Relaxed structures from a DFT study of Ti(N(CH3)2)2(HCl)NCl adsorbed on N/Ti-terminated TiN(100)

They can include metastable forms and reference structures, such as a clean host or a free molecule. Learned potentials proposed many of the starting structures, and made any amorphous part.

A slab (C4Cl2H13N63Ti61), relaxed in rev-vdW-DF2 with the first 60 atoms held:
143
Lattice="12.3329 0 0 -5.8037 10.882 0 0 0 25" pbc="T T F"
N 0.01 0 6
Ti 7.627 0.363 6
N 2.912 0.726 6
Ti 10.529 1.088 6
N 5.814 1.451 6
Ti 1.098 1.814 6
N 8.716 2.176 6
Ti 4 2.539 6
N -0.715 2.902 6
Ti 6.902 3.265 6
N 2.186 3.627 6
Ti 9.804 3.99 6
N 5.088 4.353 6
Ti 0.373 4.715 6
N 7.99 5.078 6
Ti 3.275 5.441 6
N -1.441 5.804 6
Ti 6.177 6.167 6
N 1.461 6.529 6
Ti -3.255 6.892 6
N 4.363 7.255 6
Ti -0.353 7.617 6
N 7.265 7.98 6
Ti 2.549 8.343 6
N -2.166 8.706 6
Ti 5.451 9.068 6
N 0.736 9.431 6
Ti -3.98 9.794 6
N 3.637 10.156 6
Ti -1.078 10.519 6
Ti 0.01 0 8.115
N 7.627 0.363 8.115
Ti 2.912 0.726 8.115
N 10.529 1.088 8.115
Ti 5.814 1.451 8.115
N 1.098 1.814 8.115
Ti 8.716 2.176 8.115
N 4 2.539 8.115
Ti -0.715 2.902 8.115
N 6.902 3.265 8.115
Ti 2.186 3.627 8.115
N 9.804 3.99 8.115
Ti 5.088 4.353 8.115
N 0.373 4.715 8.115
Ti 7.99 5.078 8.115
N 3.275 5.441 8.115
Ti -1.441 5.804 8.115
N 6.177 6.167 8.115
Ti 1.461 6.529 8.115
N -3.255 6.892 8.115
Ti 4.363 7.255 8.115
N -0.353 7.617 8.115
Ti 7.265 7.98 8.115
N 2.549 8.343 8.115
Ti -2.166 8.706 8.115
N 5.451 9.068 8.115
Ti 0.736 9.431 8.115
N -3.98 9.794 8.115
Ti 3.637 10.156 8.115
N -1.078 10.519 8.115
N 0.006 0.002 10.242
N 2.916 0.722 10.246
Ti 10.5 1.075 10.244
Ti 1.092 1.817 10.219
Ti 4.008 2.533 10.225
N -0.722 2.897 10.242
Ti 6.909 3.241 10.235
N 2.186 3.627 10.242
Ti 9.793 3.972 10.228
N 5.091 4.351 10.242
Ti 0.368 4.715 10.213
N 7.99 5.073 10.241
Ti 3.272 5.443 10.219
N -1.438 5.808 10.245
Ti 6.181 6.165 10.22
N 1.462 6.535 10.242
Ti -3.251 6.889 10.214
N 4.357 7.257 10.244
Ti -0.335 7.65 10.216
N 7.262 7.981 10.241
Ti 2.53 8.385 10.229
N -2.164 8.71 10.245
Ti 5.432 9.078 10.225
Ti -3.979 9.792 10.219
Ti -1.036 10.515 10.231
Ti 7.63 0.347 10.309
N 5.819 1.447 10.256
N 8.708 2.163 10.264
N 0.74 9.441 10.266
N 3.636 10.157 10.256
Ti 0.02 0.002 12.236
Ti 2.892 0.726 12.231
Ti -0.699 2.904 12.233
Ti 2.187 3.63 12.234
Ti 5.083 4.361 12.232
Ti 7.981 5.092 12.234
Ti -1.45 5.793 12.23
Ti 1.46 6.52 12.227
Ti 4.376 7.233 12.235
Ti 7.269 7.981 12.229
Ti -2.174 8.706 12.235
Ti 5.778 1.47 12.305
Ti 8.742 2.225 12.333
N 6.891 3.288 12.345
N -0.366 7.598 12.344
N 2.553 8.314 12.313
N 5.474 9.054 12.343
N 10.546 1.094 12.367
N 1.099 1.816 12.391
N 3.983 2.546 12.357
N 9.814 4.008 12.36
N 0.371 4.718 12.383
N 3.271 5.441 12.39
N 6.177 6.169 12.392
N -3.251 6.892 12.384
N -3.98 9.793 12.39
Ti 3.673 10.128 12.384
N -1.106 10.519 12.351
N 7.636 0.367 12.518
Ti 0.71 9.4 12.66
N 0.845 9.481 14.484
N 3.807 9.916 14.59
H 2.937 7.989 14.747
H 4.754 8.008 14.736
H 5.911 10.141 14.811
H 10.774 0.786 14.917
Cl 8.661 2.486 14.922
Ti 1.942 10.801 14.885
Cl 5.601 1.804 15.012
H 6.901 2.374 15.076
C 3.829 8.532 15.081
C 4.964 10.603 15.176
H 3.849 8.508 16.186
H 4.973 10.504 16.278
N 1.859 10.766 16.823
H 0.285 9.369 16.874
H 9.247 1.234 17.231
C 0.86 10.004 17.558
C 8.458 0.674 17.747
H 0.158 10.679 18.091
H 7.829 1.406 18.297
H 1.337 9.366 18.329
H 8.934 0.027 18.512

A slab (C4Cl2H13N63Ti61), relaxed in rev-vdW-DF2 with the first 60 atoms held:
143
Lattice="12.3329 0 0 -5.8037 10.882 0 0 0 25" pbc="T T F"
N 0.01 0 6
Ti 7.627 0.363 6
N 2.912 0.726 6
Ti 10.529 1.088 6
N 5.814 1.451 6
Ti 1.098 1.814 6
N 8.716 2.176 6
Ti 4 2.539 6
N -0.715 2.902 6
Ti 6.902 3.265 6
N 2.186 3.627 6
Ti 9.804 3.99 6
N 5.088 4.353 6
Ti 0.373 4.715 6
N 7.99 5.078 6
Ti 3.275 5.441 6
N -1.441 5.804 6
Ti 6.177 6.167 6
N 1.461 6.529 6
Ti -3.255 6.892 6
N 4.363 7.255 6
Ti -0.353 7.617 6
N 7.265 7.98 6
Ti 2.549 8.343 6
N -2.166 8.706 6
Ti 5.451 9.068 6
N 0.736 9.431 6
Ti -3.98 9.794 6
N 3.637 10.156 6
Ti -1.078 10.519 6
Ti 0.01 0 8.115
N 7.627 0.363 8.115
Ti 2.912 0.726 8.115
N 10.529 1.088 8.115
Ti 5.814 1.451 8.115
N 1.098 1.814 8.115
Ti 8.716 2.176 8.115
N 4 2.539 8.115
Ti -0.715 2.902 8.115
N 6.902 3.265 8.115
Ti 2.186 3.627 8.115
N 9.804 3.99 8.115
Ti 5.088 4.353 8.115
N 0.373 4.715 8.115
Ti 7.99 5.078 8.115
N 3.275 5.441 8.115
Ti -1.441 5.804 8.115
N 6.177 6.167 8.115
Ti 1.461 6.529 8.115
N -3.255 6.892 8.115
Ti 4.363 7.255 8.115
N -0.353 7.617 8.115
Ti 7.265 7.98 8.115
N 2.549 8.343 8.115
Ti -2.166 8.706 8.115
N 5.451 9.068 8.115
Ti 0.736 9.431 8.115
N -3.98 9.794 8.115
Ti 3.637 10.156 8.115
N -1.078 10.519 8.115
Ti 7.634 0.356 10.217
Ti 10.562 1.087 10.233
N 5.813 1.453 10.243
N 8.718 2.173 10.242
Ti 3.959 2.525 10.23
Ti 6.898 3.272 10.216
Ti 9.817 3.982 10.223
N 5.082 4.347 10.246
Ti 0.389 4.687 10.233
N 7.99 5.078 10.239
Ti 3.259 5.414 10.234
N -1.437 5.803 10.242
Ti 6.172 6.169 10.215
N 1.463 6.523 10.243
Ti -3.263 6.892 10.216
N 4.363 7.254 10.247
Ti -0.344 7.615 10.217
N 7.266 7.989 10.246
Ti 2.555 8.339 10.219
N -2.168 8.706 10.243
Ti 5.468 9.095 10.234
N 0.734 9.432 10.244
Ti -3.987 9.836 10.229
N 3.644 10.157 10.243
Ti -1.098 10.531 10.209
N 0.014 0.007 10.257
N 2.905 0.729 10.271
N -0.709 2.898 10.262
N 2.182 3.62 10.257
Ti 1.104 1.81 10.351
Ti 5.834 1.454 12.227
Ti 8.696 2.17 12.23
Ti 5.112 4.364 12.24
Ti 7.998 5.074 12.232
Ti -1.444 5.824 12.23
Ti 1.457 6.543 12.239
Ti 4.36 7.256 12.235
Ti 7.266 7.954 12.24
Ti -2.159 8.686 12.227
Ti 0.744 9.426 12.232
Ti 3.624 10.153 12.239
N 10.508 1.087 12.343
N 4.036 2.545 12.316
Ti -0.806 2.956 12.335
N 9.773 4.008 12.35
N 0.364 4.735 12.343
N -3.968 9.76 12.316
N 7.629 0.36 12.389
N 6.899 3.264 12.385
Ti 2.213 3.673 12.405
N 3.289 5.457 12.371
N 6.177 6.166 12.387
N -3.255 6.895 12.385
N -0.349 7.617 12.389
N 2.552 8.341 12.389
N 5.444 9.049 12.371
N -1.046 10.5 12.352
Ti 6.512 10.837 12.405
N 1.088 1.82 12.487
Ti 2.991 0.678 12.597
N 2.758 0.818 14.419
Ti 1.246 1.725 14.493
N 2.252 3.671 14.613
N 6.532 10.804 14.613
H 10.37 0.718 14.817
H 4.127 2.697 14.841
H 0.625 5.031 14.817
H -4.059 9.608 14.842
Cl -1.048 3.102 14.914
H 4.196 4.508 14.908
H 2.261 5.775 14.938
H 6.708 8.695 14.909
H 4.68 9.806 14.939
C 3.608 3.599 15.181
C 1.645 4.88 15.184
C -5.098 9.642 15.182
C 5.179 10.771 15.185
H 3.569 3.578 16.287
H 1.607 4.823 16.29
H -5.099 9.687 16.288
H 5.212 10.832 16.29
H -0.077 2.52 16.627
Cl 0.951 1.902 17.227
